Relaxed structures: Fm-3m Ag(110) on P4132 Mo3Al2C(110)

6 cells of Ag(110) on 1 of Mo3Al2C(110), with [1-1-1] along [001]; the film is strained by −3.2% and −3.2% in the plane and +3.8% along its normal. The learned potential PET-MAD placed the film on the substrate, for up to three pairs of terminations. DFT then relaxed up to 6 Å on each side of the interface, with the rest of the substrate held and the rest of the film rigid, and the same atoms of each slab alone.

The interface (Ag48Al24C12Mo36), relaxed in r2SCAN+rVV10:
120
Lattice="6.8465 0 0 0 9.6824 0 0 0 40.32" pbc="T T F"
Al 1.242 4.086 7.341
Al 3.891 8.02 7.342
C 5.99 1.207 7.363
Mo 5.524 3.245 7.943
Mo 6.459 8.863 7.947
Mo 5.994 6.051 8.197
C 4.216 4.787 8.4
C 0.919 7.316 8.4
Mo 4.398 0.744 8.582
Mo 0.73 1.681 8.585
Mo 2.568 6.05 8.847
Mo 3.127 3.223 9.376
Mo 2.013 8.874 9.371
C 2.564 1.211 9.569
Al 0.488 4.198 9.744
Al 4.652 7.91 9.744
Al 5.604 2.427 10.439
Al 6.377 9.681 10.441
Mo 4.811 5.228 10.531
Mo 0.325 6.886 10.53
Mo 3.74 0.426 11.288
Mo 1.392 2.001 11.286
Al 2.192 4.852 11.47
Al 2.947 7.252 11.471
Al 3.871 3.083 12.138
C 5.992 6.051 12.113
Al 1.267 9.024 12.138
Mo 6.515 4.001 12.491
Mo 5.467 8.102 12.491
Mo 5.991 1.21 12.862
C 4.279 0 13.331
C 0.856 2.421 13.331
Mo 4.279 5.582 13.331
Mo 0.856 6.521 13.331
Mo 2.567 1.21 13.801
Mo 2.043 4.001 14.171
Mo 3.091 8.102 14.171
Al 4.678 3.067 14.541
C 2.567 6.051 14.541
Al 0.457 9.036 14.541
Al 6.389 4.841 15.188
Al 5.592 7.262 15.188
Mo 4.803 0.37 15.381
Mo 0.332 2.05 15.381
Mo 3.701 5.206 16.184
Mo 1.435 6.898 16.184
Al 2.941 2.435 16.293
Al 2.194 9.666 16.293
C 5.992 1.208 16.893
Al 1.213 4.191 17.049
Al 3.922 7.911 17.049
Mo 5.472 3.276 17.333
Mo 6.509 8.822 17.336
Mo 5.99 6.051 17.667
Mo 4.398 0.717 18.175
Mo 0.739 1.701 18.174
C 4.32 4.872 18.235
C 0.817 7.227 18.236
Mo 2.569 6.05 18.713
Mo 3.117 3.247 18.829
Mo 2.019 8.854 18.829
C 2.568 1.209 19.116
Al 0.76 4.256 19.686
Al 4.378 7.845 19.685
Al 5.619 2.511 20.022
Al 6.365 9.589 20.025
Mo 5.023 5.173 20.159
Mo 0.115 6.927 20.159
Mo 3.748 0.735 20.776
Mo 1.389 1.686 20.776
Al 3.145 3.559 21.469
Al 1.991 8.543 21.47
Ag 2.572 6.053 21.733
Ag 0.412 4.232 22.246
Ag 4.731 7.876 22.244
Ag 5.165 2.445 22.631
Ag 6.821 9.664 22.634
Ag 2.571 1.212 23.208
Ag 4.813 5.241 23.36
Ag 0.333 6.868 23.359
Ag 2.522 3.823 24.072
Ag 2.624 8.285 24.071
Ag 4.824 0.302 24.421
Ag 0.319 2.128 24.419
Ag 0.084 4.756 25.313
Ag 5.065 7.357 25.312
Ag 4.769 2.952 25.562
Ag 2.575 6.055 25.593
Ag 0.379 9.162 25.562
Ag 2.573 1.216 25.889
Ag 2.487 3.702 27.069
Ag 2.663 8.411 27.067
Ag 4.918 0.361 27.16
Ag 0.23 2.071 27.159
Ag 4.839 5.25 27.153
Ag 0.311 6.864 27.152
Ag 2.575 1.216 28.631
Ag 4.857 2.83 28.631
Ag 0.293 4.443 28.631
Ag 2.575 6.057 28.631
Ag 4.857 7.671 28.631
Ag 0.293 9.285 28.631
Ag 4.86 0.412 30.118
Ag 0.295 2.026 30.118
Ag 2.577 3.64 30.118
Ag 4.86 5.253 30.118
Ag 0.295 6.867 30.118
Ag 2.577 8.481 30.118
Ag 2.573 1.217 31.65
Ag 4.855 2.831 31.65
Ag 0.291 4.445 31.65
Ag 2.573 6.059 31.65
Ag 4.855 7.672 31.65
Ag 0.291 9.286 31.65
Ag 4.854 0.411 33.068
Ag 0.29 2.025 33.068
Ag 2.572 3.638 33.068
Ag 4.854 5.252 33.068
Ag 0.29 6.866 33.068
Ag 2.572 8.48 33.068

The strained slab of Fm-3m Ag(110) alone (Ag48), relaxed in r2SCAN+rVV10:
48
Lattice="6.8465 0 0 0 9.6824 0 0 0 24" pbc="T T F"
Ag 2.576 1.217 6.809
Ag 4.858 2.831 6.809
Ag 0.294 4.444 6.809
Ag 2.576 6.058 6.809
Ag 4.858 7.672 6.809
Ag 0.294 9.286 6.809
Ag 4.858 0.41 8.235
Ag 0.293 2.024 8.235
Ag 2.576 3.637 8.235
Ag 4.858 5.251 8.235
Ag 0.293 6.865 8.235
Ag 2.576 8.479 8.235
Ag 2.576 1.216 9.776
Ag 4.858 2.83 9.776
Ag 0.293 4.444 9.776
Ag 2.576 6.057 9.776
Ag 4.858 7.671 9.776
Ag 0.293 9.285 9.776
Ag 4.857 0.408 11.249
Ag 0.293 2.022 11.249
Ag 2.575 3.636 11.249
Ag 4.857 5.25 11.249
Ag 0.293 6.864 11.249
Ag 2.575 8.477 11.249
Ag 2.575 1.215 12.751
Ag 4.857 2.828 12.751
Ag 0.293 4.442 12.751
Ag 2.575 6.056 12.751
Ag 4.857 7.67 12.751
Ag 0.293 9.283 12.751
Ag 4.86 0.411 14.238
Ag 0.295 2.024 14.238
Ag 2.577 3.638 14.238
Ag 4.86 5.252 14.238
Ag 0.295 6.866 14.238
Ag 2.577 8.479 14.238
Ag 2.573 1.216 15.77
Ag 4.855 2.83 15.77
Ag 0.291 4.444 15.77
Ag 2.573 6.057 15.77
Ag 4.855 7.671 15.77
Ag 0.291 9.285 15.77
Ag 4.854 0.41 17.189
Ag 0.29 2.023 17.189
Ag 2.572 3.637 17.189
Ag 4.854 5.251 17.189
Ag 0.29 6.864 17.189
Ag 2.572 8.478 17.189

The interface (Ag48Al24C12Mo36), relaxed in r2SCAN+rVV10:
120
Lattice="6.8465 0 0 0 9.6824 0 0 0 40.32" pbc="T T F"
Al 2.994 2.52 7.402
Al 2.128 9.587 7.395
Mo 3.496 5.152 7.504
Mo 1.631 6.952 7.502
Al 1.03 4.254 7.844
Al 4.095 7.85 7.852
C 5.988 1.204 8.439
Mo 5.462 3.198 8.674
Mo 6.521 8.898 8.677
Mo 5.983 6.046 8.832
Mo 4.113 0.723 9.094
Mo 1.008 1.7 9.105
C 4.271 4.857 9.324
C 0.863 7.227 9.321
Mo 2.574 6.052 9.856
Mo 3.139 3.249 10.18
Mo 1.997 8.846 10.175
C 2.566 1.209 10.472
Al 0.513 4.152 10.455
Al 4.627 7.955 10.455
Al 5.602 2.434 11.187
Al 6.38 9.674 11.187
Mo 4.812 5.243 11.344
Mo 0.321 6.868 11.337
Mo 3.771 0.411 12.038
Mo 1.364 2.012 12.038
Al 2.157 4.836 12.291
Al 2.98 7.268 12.292
Al 3.881 3.067 12.905
C 5.991 6.051 12.905
Al 1.254 9.036 12.905
Mo 6.515 4.001 13.275
Mo 5.467 8.102 13.275
Mo 5.991 1.21 13.645
C 4.279 0 14.115
C 0.856 2.421 14.115
Mo 4.279 5.582 14.115
Mo 0.856 6.521 14.115
Mo 2.567 1.21 14.584
Mo 2.043 4.001 14.955
Mo 3.091 8.102 14.955
Al 4.678 3.067 15.325
C 2.567 6.051 15.325
Al 0.457 9.036 15.325
Al 6.386 4.833 15.964
Al 5.591 7.277 15.967
Mo 4.792 0.396 16.177
Mo 0.339 2.05 16.157
Mo 3.735 5.237 16.927
Mo 1.404 6.868 16.913
Al 2.969 2.423 17.069
Al 2.167 9.676 17.063
C 5.999 1.205 17.706
Al 1.233 4.17 17.753
Al 3.909 7.941 17.76
Mo 5.466 3.275 18.128
Mo 6.524 8.819 18.162
Mo 5.997 6.053 18.413
C 0.871 7.24 18.943
Mo 0.749 1.688 19.008
C 4.296 4.873 18.957
Mo 4.422 0.717 19.067
Mo 2.568 6.049 19.441
Mo 3.089 3.22 19.599
Mo 2.073 8.905 19.605
C 2.592 1.213 19.894
Al 0.577 4.229 20.23
Al 4.565 7.903 20.235
Al 5.566 2.443 20.813
Mo 0.138 6.923 20.823
Mo 4.985 5.213 20.858
Al 6.439 9.625 20.898
Ag 1.5 1.812 21.783
Ag 2.788 7.348 21.998
Ag 2.264 4.775 22.12
Ag 4.078 2.95 22.797
Ag 6.599 3.961 22.81
Ag 5.255 7.904 22.865
Ag 0.971 8.98 23.031
Ag 3.523 0.337 23.304
Ag 6.172 1.298 23.835
Ag 0.443 6.374 23.83
Ag 4.5 5.396 24.142
Ag 1.793 2.82 24.29
Ag 3.165 7.688 24.782
Ag 6.144 8.503 25.435
Ag 1.691 0.348 25.547
Ag 4.072 2.008 25.575
Ag 6.331 3.69 25.574
Ag 1.969 5.233 25.638
Ag 6.238 6.121 26.851
Ag 6.301 1.192 27.011
Ag 3.994 9.239 27.043
Ag 1.753 2.801 27.092
Ag 4.082 4.44 27.054
Ag 1.671 7.647 27.07
Ag 1.727 0.392 28.521
Ag 4.009 2.006 28.521
Ag 6.292 3.62 28.521
Ag 1.727 5.233 28.521
Ag 4.009 6.847 28.521
Ag 6.292 8.461 28.521
Ag 6.294 1.202 30.008
Ag 1.73 2.816 30.008
Ag 4.012 4.429 30.008
Ag 6.294 6.043 30.008
Ag 1.73 7.657 30.008
Ag 4.012 9.271 30.008
Ag 1.725 0.394 31.54
Ag 4.007 2.007 31.54
Ag 6.29 3.621 31.54
Ag 1.725 5.235 31.54
Ag 4.007 6.848 31.54
Ag 6.29 8.462 31.54
Ag 6.288 1.201 32.958
Ag 1.724 2.815 32.958
Ag 4.006 4.428 32.958
Ag 6.288 6.042 32.958
Ag 1.724 7.656 32.958
Ag 4.006 9.27 32.958

The interface (Ag48Al24C12Mo36), relaxed in r2SCAN+rVV10:
120
Lattice="6.8465 0 0 0 9.6824 0 0 0 40.32" pbc="T T F"
Al 6.145 4.744 7.325
Al 5.853 7.409 7.323
Mo 4.864 0.358 7.687
Mo 0.249 2.083 7.679
Al 3.029 2.424 8.269
Al 2.086 9.668 8.269
Mo 3.639 5.157 8.441
Mo 1.493 6.935 8.439
Al 1.228 4.218 8.971
Al 3.908 7.885 8.965
C 6.001 1.196 9.12
Mo 5.482 3.271 9.533
Mo 6.506 8.816 9.563
Mo 5.982 6.049 9.876
Mo 4.253 0.754 10.273
Mo 0.875 1.663 10.289
C 4.273 4.843 10.338
C 0.869 7.24 10.336
Mo 2.575 6.049 10.824
Mo 3.098 3.241 11.145
Mo 2.041 8.855 11.14
C 2.567 1.209 11.501
Al 0.487 4.178 11.482
Al 4.65 7.926 11.481
Al 5.602 2.423 12.162
Al 6.379 9.681 12.166
Mo 4.798 5.234 12.359
Mo 0.334 6.875 12.354
Mo 3.755 0.37 13.082
Mo 1.38 2.05 13.082
Al 2.169 4.841 13.275
Al 2.966 7.262 13.275
Al 3.881 3.067 13.922
C 5.991 6.051 13.922
Al 1.254 9.036 13.922
Mo 6.515 4.001 14.292
Mo 5.467 8.102 14.292
Mo 5.991 1.21 14.663
C 4.279 0 15.132
C 0.856 2.421 15.132
Mo 4.279 5.582 15.132
Mo 0.856 6.521 15.132
Mo 2.567 1.21 15.601
Mo 2.043 4.005 15.939
Mo 3.09 8.097 15.941
Al 4.677 3.078 16.334
C 2.573 6.05 16.34
Al 0.46 9.024 16.339
Al 6.375 4.842 17.005
Al 5.604 7.266 17.01
Mo 4.803 0.404 17.189
Mo 0.337 2.013 17.187
Mo 3.727 5.235 17.924
Mo 1.414 6.862 17.919
Al 2.931 2.435 18.059
Al 2.212 9.652 18.069
C 5.991 1.205 18.828
Al 1.186 4.179 18.8
Al 3.956 7.909 18.827
Mo 5.398 3.212 19.063
Mo 6.581 8.877 19.1
Mo 5.986 6.05 19.509
Mo 4.176 0.729 19.926
Mo 0.961 1.664 19.915
C 4.308 4.809 19.991
C 0.852 7.297 19.97
Mo 2.559 6.042 20.362
Mo 3.048 3.251 20.624
Mo 2.11 8.852 20.664
C 2.571 1.211 21.157
Al 0.542 4.249 21.279
Al 4.631 7.843 21.317
Ag 5.528 2.507 21.817
Ag 6.431 9.611 21.918
Ag 4.801 5.167 22.217
Ag 0.299 6.891 22.153
Ag 1.336 2.168 22.795
Ag 3.799 0.271 22.894
Ag 2.872 7.194 23.201
Ag 1.294 4.813 23.819
Ag 3.654 3.196 23.906
Ag 1.296 9.383 24.102
Ag 5.902 1.524 24.298
Ag 5.512 6.748 24.257
Ag 5.866 4.118 25.414
Ag 3.441 5.548 25.533
Ag 1.165 7.103 25.549
Ag 3.503 0.77 25.598
Ag 1.323 2.448 25.574
Ag 5.796 8.913 25.723
Ag 3.571 3.214 27.042
Ag 3.478 7.993 26.987
Ag 5.831 1.65 27.106
Ag 1.226 4.786 27.088
Ag 5.765 6.407 27.096
Ag 1.256 9.649 27.063
Ag 3.522 0.776 28.565
Ag 1.24 2.39 28.565
Ag 5.804 4.003 28.565
Ag 3.522 5.617 28.565
Ag 1.24 7.231 28.565
Ag 5.804 8.845 28.565
Ag 5.806 1.58 30.052
Ag 3.524 3.193 30.052
Ag 1.242 4.807 30.052
Ag 5.806 6.421 30.052
Ag 3.524 8.035 30.052
Ag 1.242 9.648 30.052
Ag 3.52 0.774 31.584
Ag 1.238 2.388 31.584
Ag 5.802 4.002 31.584
Ag 3.52 5.616 31.584
Ag 1.238 7.229 31.584
Ag 5.802 8.843 31.584
Ag 5.801 1.581 33.002
Ag 3.519 3.195 33.002
Ag 1.236 4.808 33.002
Ag 5.801 6.422 33.002
Ag 3.519 8.036 33.002
Ag 1.236 9.649 33.002
